Relaxed structures from a DFT study of Pd on Ru's site at the coherent twin boundary on (10-12) in Ru (P63/mmc)

They can include metastable forms and reference structures, such as a clean host or a free molecule. Learned potentials proposed many of the starting structures, and made any amorphous part.

A guest at one site (PdRu263), relaxed in r2SCAN:
264
Lattice="8.1128 -6.3332 0 8.1128 6.3332 0 0 0 34.8499" pbc="T T T"
Ru 8.113 5.906 0.443
Ru 2.701 -0.395 0.46
Ru 5.406 -0.397 0.461
Ru 8.113 -0.399 0.461
Ru 10.819 -0.397 0.461
Ru 13.524 -0.395 0.46
Ru 5.389 -4.144 0.977
Pd 8.113 -4.149 0.979
Ru 10.837 -4.144 0.977
Ru 5.398 2.188 0.979
Ru 8.113 2.183 0.98
Ru 10.828 2.188 0.979
Ru 4.054 -2.136 2.018
Ru 6.751 -2.112 2.038
Ru 9.475 -2.112 2.038
Ru 12.171 -2.136 2.018
Ru 6.76 4.189 2.018
Ru 9.466 4.189 2.018
Ru 1.359 0.44 2.572
Ru 14.866 0.44 2.572
Ru 4.055 0.454 2.559
Ru 6.758 0.459 2.558
Ru 9.468 0.459 2.558
Ru 12.17 0.454 2.559
Ru 5.411 -3.859 3.616
Ru 10.815 -3.859 3.616
Ru 8.113 -3.847 3.647
Ru 5.408 2.476 3.618
Ru 8.113 2.468 3.614
Ru 10.818 2.476 3.618
Ru 2.698 -1.263 4.104
Ru 5.403 -1.268 4.113
Ru 8.113 -1.27 4.11
Ru 10.822 -1.268 4.113
Ru 13.528 -1.263 4.104
Ru 8.113 5.061 4.112
Ru 1.353 0.72 5.195
Ru 4.056 0.719 5.193
Ru 6.759 0.719 5.192
Ru 9.466 0.719 5.192
Ru 12.17 0.719 5.193
Ru 14.873 0.72 5.195
Ru 4.061 -3.036 5.722
Ru 6.76 -3.034 5.727
Ru 9.466 -3.034 5.727
Ru 12.164 -3.036 5.722
Ru 6.762 3.3 5.725
Ru 9.463 3.3 5.725
Ru 2.706 -1.037 6.688
Ru 5.409 -1.039 6.689
Ru 8.113 -1.034 6.692
Ru 10.817 -1.039 6.689
Ru 13.52 -1.037 6.688
Ru 8.113 5.295 6.692
Ru 8.113 -4.641 7.333
Ru 2.706 1.695 7.334
Ru 5.409 1.699 7.334
Ru 8.113 1.692 7.329
Ru 10.817 1.699 7.334
Ru 13.52 1.695 7.334
Ru 4.057 -2.748 8.644
Ru 6.76 -2.746 8.645
Ru 9.465 -2.746 8.645
Ru 12.169 -2.748 8.644
Ru 1.352 -0.159 8.64
Ru 4.058 -0.159 8.64
Ru 6.758 -0.157 8.642
Ru 9.467 -0.157 8.642
Ru 12.168 -0.159 8.64
Ru 14.874 -0.159 8.64
Ru 6.761 3.586 8.644
Ru 9.465 3.586 8.644
Ru 8.113 -4.64 9.952
Ru 2.704 1.692 9.952
Ru 5.408 1.694 9.951
Ru 8.113 1.691 9.953
Ru 10.818 1.694 9.951
Ru 13.522 1.692 9.952
Ru 2.704 -1.035 10.591
Ru 5.409 -1.035 10.592
Ru 8.113 -1.033 10.59
Ru 10.817 -1.035 10.592
Ru 13.521 -1.035 10.591
Ru 8.113 5.298 10.591
Ru 4.057 -3.032 11.56
Ru 6.761 -3.032 11.56
Ru 9.465 -3.032 11.56
Ru 12.169 -3.032 11.56
Ru 6.761 3.301 11.56
Ru 9.465 3.301 11.56
Ru 1.352 0.72 12.092
Ru 4.056 0.719 12.092
Ru 6.761 0.72 12.092
Ru 9.465 0.72 12.092
Ru 12.169 0.719 12.092
Ru 14.873 0.72 12.092
Ru 2.704 -1.271 13.17
Ru 5.409 -1.27 13.17
Ru 8.113 -1.271 13.17
Ru 10.817 -1.27 13.17
Ru 13.521 -1.271 13.17
Ru 8.113 5.062 13.17
Ru 5.409 -3.86 13.665
Ru 8.113 -3.859 13.664
Ru 10.817 -3.86 13.665
Ru 5.408 2.474 13.664
Ru 8.113 2.474 13.665
Ru 10.817 2.474 13.664
Ru 1.352 0.455 14.722
Ru 4.056 0.455 14.722
Ru 6.761 0.455 14.722
Ru 9.465 0.455 14.722
Ru 12.169 0.455 14.722
Ru 14.874 0.455 14.722
Ru 4.056 -2.138 15.263
Ru 6.761 -2.138 15.263
Ru 9.465 -2.138 15.263
Ru 12.169 -2.138 15.263
Ru 6.761 4.195 15.263
Ru 9.465 4.195 15.263
Ru 5.409 -4.146 16.299
Ru 8.113 -4.146 16.3
Ru 10.817 -4.146 16.299
Ru 5.409 2.187 16.3
Ru 8.113 2.187 16.3
Ru 10.817 2.187 16.3
Ru 2.704 -0.397 16.819
Ru 5.408 -0.397 16.819
Ru 8.113 -0.397 16.819
Ru 10.817 -0.397 16.819
Ru 13.522 -0.397 16.819
Ru 8.113 5.936 16.818
Ru 4.056 -2.417 17.885
Ru 6.761 -2.417 17.885
Ru 9.465 -2.417 17.885
Ru 12.169 -2.417 17.885
Ru 6.761 3.916 17.885
Ru 9.465 3.916 17.885
Ru 6.761 -5.001 18.404
Ru 9.465 -5.001 18.404
Ru 4.056 1.332 18.404
Ru 6.761 1.332 18.404
Ru 9.465 1.332 18.404
Ru 12.169 1.332 18.404
Ru 2.704 -0.676 19.441
Ru 5.409 -0.676 19.441
Ru 8.113 -0.676 19.442
Ru 10.817 -0.676 19.441
Ru 13.521 -0.676 19.441
Ru 8.113 5.657 19.442
Ru 5.409 -3.269 19.982
Ru 8.113 -3.269 19.982
Ru 10.817 -3.269 19.982
Ru 5.408 3.064 19.982
Ru 8.113 3.064 19.982
Ru 10.817 3.064 19.982
Ru 1.352 1.045 21.04
Ru 4.056 1.045 21.04
Ru 6.761 1.045 21.039
Ru 9.465 1.045 21.039
Ru 12.169 1.045 21.04
Ru 14.873 1.045 21.04
Ru 4.056 -1.544 21.534
Ru 6.761 -1.544 21.534
Ru 9.465 -1.544 21.534
Ru 12.169 -1.544 21.534
Ru 6.761 4.789 21.534
Ru 9.465 4.789 21.534
Ru 5.409 -3.533 22.613
Ru 8.113 -3.534 22.613
Ru 10.817 -3.533 22.613
Ru 5.408 2.8 22.613
Ru 8.113 2.799 22.613
Ru 10.817 2.8 22.613
Ru 8.113 -6.114 23.143
Ru 2.705 0.219 23.143
Ru 5.409 0.219 23.144
Ru 8.113 0.219 23.143
Ru 10.817 0.219 23.144
Ru 13.521 0.219 23.143
Ru 4.057 -1.779 24.113
Ru 6.761 -1.779 24.112
Ru 9.465 -1.779 24.112
Ru 12.169 -1.779 24.113
Ru 6.761 4.555 24.112
Ru 9.465 4.555 24.112
Ru 6.761 -4.51 24.754
Ru 9.465 -4.51 24.754
Ru 4.056 1.823 24.755
Ru 6.761 1.822 24.755
Ru 9.465 1.822 24.755
Ru 12.169 1.823 24.755
Ru 5.409 -2.657 26.062
Ru 8.113 -2.656 26.063
Ru 10.817 -2.657 26.062
Ru 2.704 -0.068 26.066
Ru 5.409 -0.068 26.064
Ru 8.113 -0.065 26.07
Ru 10.817 -0.068 26.064
Ru 13.522 -0.068 26.066
Ru 5.409 3.676 26.062
Ru 8.113 3.676 26.062
Ru 10.817 3.676 26.062
Ru 8.113 6.265 26.064
Ru 6.761 -4.509 27.373
Ru 9.465 -4.509 27.373
Ru 4.057 1.825 27.373
Ru 6.761 1.823 27.371
Ru 9.465 1.823 27.371
Ru 12.169 1.825 27.373
Ru 4.057 -1.781 28.012
Ru 6.76 -1.781 28.014
Ru 9.465 -1.781 28.014
Ru 12.169 -1.781 28.012
Ru 6.761 4.549 28.013
Ru 9.465 4.549 28.013
Ru 8.113 -6.114 28.985
Ru 2.703 0.215 28.98
Ru 5.409 0.217 28.983
Ru 8.113 0.216 28.98
Ru 10.817 0.217 28.983
Ru 13.523 0.215 28.98
Ru 5.408 -3.537 29.515
Ru 8.113 -3.535 29.515
Ru 10.818 -3.537 29.515
Ru 5.41 2.796 29.511
Ru 8.113 2.8 29.518
Ru 10.816 2.796 29.511
Ru 4.058 -1.544 30.593
Ru 6.761 -1.547 30.591
Ru 9.465 -1.547 30.591
Ru 12.168 -1.544 30.593
Ru 6.76 4.787 30.592
Ru 9.466 4.787 30.592
Ru 1.356 1.044 31.084
Ru 4.056 1.048 31.084
Ru 6.761 1.041 31.085
Ru 9.465 1.041 31.085
Ru 12.169 1.048 31.084
Ru 14.87 1.044 31.084
Ru 5.407 -3.272 32.142
Ru 8.113 -3.272 32.146
Ru 10.819 -3.272 32.142
Ru 5.411 3.064 32.146
Ru 8.113 3.059 32.145
Ru 10.815 3.064 32.146
Ru 2.708 -0.679 32.682
Ru 5.414 -0.686 32.693
Ru 8.113 -0.677 32.685
Ru 10.812 -0.686 32.693
Ru 13.518 -0.679 32.682
Ru 8.113 5.654 32.685
Ru 6.751 -5.02 33.698
Ru 9.474 -5.02 33.698
Ru 4.061 1.329 33.719
Ru 6.76 1.331 33.725
Ru 9.466 1.331 33.725
Ru 12.165 1.329 33.719
Ru 4.056 -2.416 34.243
Ru 6.748 -2.407 34.232
Ru 9.478 -2.407 34.232
Ru 12.17 -2.416 34.243
Ru 6.762 3.912 34.244
Ru 9.464 3.912 34.244

A guest at one site (PdRu263), relaxed in r2SCAN:
264
Lattice="8.1128 -6.3332 0 8.1128 6.3332 0 0 0 34.8499" pbc="T T T"
Ru 2.715 -0.398 0.461
Ru 5.388 -0.401 0.465
Pd 8.113 -0.401 0.459
Ru 10.838 -0.401 0.465
Ru 13.51 -0.398 0.461
Ru 8.113 5.938 0.459
Ru 5.406 -4.149 0.979
Ru 8.113 -4.146 0.978
Ru 10.819 -4.149 0.979
Ru 5.413 2.183 0.979
Ru 8.113 2.217 0.996
Ru 10.812 2.183 0.979
Ru 6.748 -2.15 2.028
Ru 9.478 -2.15 2.028
Ru 4.056 -2.141 2.017
Ru 12.169 -2.141 2.017
Ru 6.762 4.2 2.018
Ru 9.464 4.2 2.018
Ru 1.354 0.455 2.557
Ru 4.052 0.458 2.564
Ru 6.754 0.474 2.59
Ru 9.472 0.474 2.59
Ru 12.174 0.458 2.564
Ru 14.872 0.455 2.557
Ru 5.414 -3.851 3.609
Ru 8.113 -3.86 3.618
Ru 10.811 -3.851 3.609
Ru 5.406 2.474 3.619
Ru 8.113 2.476 3.617
Ru 10.82 2.474 3.619
Ru 2.702 -1.272 4.11
Ru 5.407 -1.269 4.114
Ru 8.113 -1.27 4.108
Ru 10.818 -1.269 4.114
Ru 13.523 -1.272 4.11
Ru 8.113 5.068 4.112
Ru 1.352 0.722 5.193
Ru 4.056 0.716 5.194
Ru 6.757 0.721 5.195
Ru 9.469 0.721 5.195
Ru 12.169 0.716 5.194
Ru 14.873 0.722 5.193
Ru 4.058 -3.032 5.72
Ru 6.76 -3.03 5.723
Ru 9.465 -3.03 5.723
Ru 12.168 -3.032 5.72
Ru 6.76 3.302 5.723
Ru 9.466 3.302 5.723
Ru 2.703 -1.032 6.693
Ru 5.408 -1.034 6.691
Ru 8.113 -1.034 6.69
Ru 10.818 -1.034 6.691
Ru 13.523 -1.032 6.693
Ru 8.113 5.298 6.69
Ru 8.113 -4.636 7.333
Ru 2.704 1.693 7.33
Ru 5.408 1.697 7.333
Ru 8.113 1.691 7.328
Ru 10.817 1.697 7.333
Ru 13.522 1.693 7.33
Ru 4.057 -2.747 8.646
Ru 6.76 -2.747 8.64
Ru 9.466 -2.747 8.64
Ru 12.169 -2.747 8.646
Ru 1.353 -0.157 8.643
Ru 4.056 -0.158 8.643
Ru 6.76 -0.157 8.641
Ru 9.465 -0.157 8.641
Ru 12.17 -0.158 8.643
Ru 14.873 -0.157 8.643
Ru 6.761 3.589 8.645
Ru 9.465 3.589 8.645
Ru 8.113 -4.637 9.948
Ru 2.704 1.694 9.95
Ru 8.113 1.694 9.95
Ru 13.522 1.694 9.95
Ru 5.408 1.695 9.95
Ru 10.817 1.695 9.95
Ru 2.704 -1.036 10.592
Ru 5.409 -1.035 10.592
Ru 8.113 -1.035 10.591
Ru 10.817 -1.035 10.592
Ru 13.521 -1.036 10.592
Ru 8.113 5.297 10.592
Ru 4.057 -3.033 11.56
Ru 6.761 -3.033 11.561
Ru 9.465 -3.033 11.561
Ru 12.169 -3.033 11.56
Ru 6.761 3.3 11.56
Ru 9.465 3.3 11.56
Ru 1.352 0.719 12.092
Ru 4.057 0.719 12.092
Ru 6.761 0.719 12.092
Ru 9.465 0.719 12.092
Ru 12.169 0.719 12.092
Ru 14.874 0.719 12.092
Ru 2.704 -1.271 13.17
Ru 5.409 -1.271 13.17
Ru 8.113 -1.271 13.17
Ru 10.817 -1.271 13.17
Ru 13.521 -1.271 13.17
Ru 8.113 5.063 13.17
Ru 5.408 -3.86 13.664
Ru 8.113 -3.86 13.665
Ru 10.817 -3.86 13.664
Ru 5.409 2.473 13.664
Ru 8.113 2.473 13.665
Ru 10.817 2.473 13.664
Ru 1.352 0.454 14.722
Ru 4.056 0.455 14.722
Ru 6.761 0.454 14.722
Ru 9.465 0.454 14.722
Ru 12.169 0.455 14.722
Ru 14.874 0.454 14.722
Ru 4.056 -2.139 15.263
Ru 6.761 -2.138 15.263
Ru 9.465 -2.138 15.263
Ru 12.169 -2.139 15.263
Ru 6.761 4.195 15.263
Ru 9.465 4.195 15.263
Ru 5.409 -4.147 16.3
Ru 8.113 -4.147 16.3
Ru 10.817 -4.147 16.3
Ru 5.409 2.186 16.3
Ru 8.113 2.186 16.3
Ru 10.817 2.186 16.3
Ru 2.704 -0.398 16.819
Ru 5.409 -0.398 16.819
Ru 8.113 -0.398 16.819
Ru 10.817 -0.398 16.819
Ru 13.521 -0.398 16.819
Ru 8.113 5.935 16.819
Ru 4.056 -2.418 17.885
Ru 6.761 -2.418 17.885
Ru 9.465 -2.418 17.885
Ru 12.169 -2.418 17.885
Ru 6.761 3.915 17.885
Ru 9.465 3.915 17.885
Ru 6.761 -5.002 18.404
Ru 9.465 -5.002 18.404
Ru 4.056 1.331 18.404
Ru 6.761 1.331 18.405
Ru 9.465 1.331 18.405
Ru 12.169 1.331 18.404
Ru 2.704 -0.677 19.441
Ru 5.409 -0.677 19.442
Ru 8.113 -0.677 19.441
Ru 10.817 -0.677 19.442
Ru 13.521 -0.677 19.441
Ru 8.113 5.656 19.442
Ru 5.409 -3.27 19.982
Ru 8.113 -3.27 19.983
Ru 10.817 -3.27 19.982
Ru 5.409 3.063 19.982
Ru 8.113 3.063 19.982
Ru 10.817 3.063 19.982
Ru 1.352 1.044 21.04
Ru 4.057 1.044 21.04
Ru 6.761 1.044 21.04
Ru 9.465 1.044 21.04
Ru 12.169 1.044 21.04
Ru 14.873 1.044 21.04
Ru 4.056 -1.545 21.534
Ru 6.761 -1.545 21.534
Ru 9.465 -1.545 21.534
Ru 12.169 -1.545 21.534
Ru 6.761 4.788 21.534
Ru 9.465 4.788 21.534
Ru 5.409 -3.535 22.613
Ru 8.113 -3.534 22.612
Ru 10.817 -3.535 22.613
Ru 5.408 2.799 22.612
Ru 8.113 2.799 22.613
Ru 10.817 2.799 22.612
Ru 8.113 -6.116 23.145
Ru 2.704 0.217 23.143
Ru 5.409 0.217 23.144
Ru 8.113 0.218 23.144
Ru 10.817 0.217 23.144
Ru 13.521 0.217 23.143
Ru 4.057 -1.781 24.113
Ru 6.761 -1.78 24.113
Ru 9.465 -1.78 24.113
Ru 12.169 -1.781 24.113
Ru 6.76 4.552 24.112
Ru 9.465 4.552 24.112
Ru 6.76 -4.51 24.754
Ru 9.465 -4.51 24.754
Ru 4.057 1.823 24.753
Ru 6.761 1.823 24.754
Ru 9.465 1.823 24.754
Ru 12.169 1.823 24.753
Ru 5.409 -2.658 26.063
Ru 8.113 -2.659 26.062
Ru 10.816 -2.658 26.063
Ru 2.705 -0.068 26.065
Ru 5.409 -0.068 26.063
Ru 8.113 -0.068 26.064
Ru 10.817 -0.068 26.063
Ru 13.521 -0.068 26.065
Ru 5.408 3.676 26.063
Ru 8.113 3.677 26.063
Ru 10.818 3.676 26.063
Ru 8.113 6.265 26.058
Ru 6.761 -4.513 27.37
Ru 9.464 -4.513 27.37
Ru 4.055 1.824 27.373
Ru 6.76 1.825 27.373
Ru 9.465 1.825 27.373
Ru 12.17 1.824 27.373
Ru 4.057 -1.782 28.013
Ru 6.761 -1.781 28.013
Ru 9.464 -1.781 28.013
Ru 12.169 -1.782 28.013
Ru 6.76 4.55 28.013
Ru 9.466 4.55 28.013
Ru 8.113 -6.116 28.986
Ru 2.703 0.214 28.979
Ru 5.408 0.216 28.982
Ru 8.113 0.218 28.981
Ru 10.818 0.216 28.982
Ru 13.523 0.214 28.979
Ru 5.408 -3.534 29.517
Ru 8.113 -3.537 29.51
Ru 10.818 -3.534 29.517
Ru 5.407 2.798 29.516
Ru 8.113 2.8 29.512
Ru 10.818 2.798 29.516
Ru 4.06 -1.542 30.592
Ru 6.761 -1.545 30.589
Ru 9.465 -1.545 30.589
Ru 12.166 -1.542 30.592
Ru 6.761 4.788 30.59
Ru 9.465 4.788 30.59
Ru 1.355 1.042 31.087
Ru 4.055 1.044 31.085
Ru 6.761 1.044 31.083
Ru 9.465 1.044 31.083
Ru 12.17 1.044 31.085
Ru 14.871 1.042 31.087
Ru 5.404 -3.273 32.144
Ru 8.113 -3.274 32.143
Ru 10.822 -3.273 32.144
Ru 8.113 3.063 32.145
Ru 5.416 3.055 32.151
Ru 10.81 3.055 32.151
Ru 2.706 -0.681 32.684
Ru 5.41 -0.677 32.688
Ru 8.113 -0.693 32.655
Ru 10.815 -0.677 32.688
Ru 13.52 -0.681 32.684
Ru 8.113 5.66 32.687
Ru 6.759 -5.005 33.724
Ru 9.467 -5.005 33.724
Ru 4.056 1.332 33.724
Ru 6.756 1.346 33.711
Ru 9.47 1.346 33.711
Ru 12.169 1.332 33.724
Ru 4.055 -2.419 34.242
Ru 6.753 -2.44 34.223
Ru 9.473 -2.44 34.223
Ru 12.171 -2.419 34.242
Ru 6.76 3.921 34.244
Ru 9.466 3.921 34.244
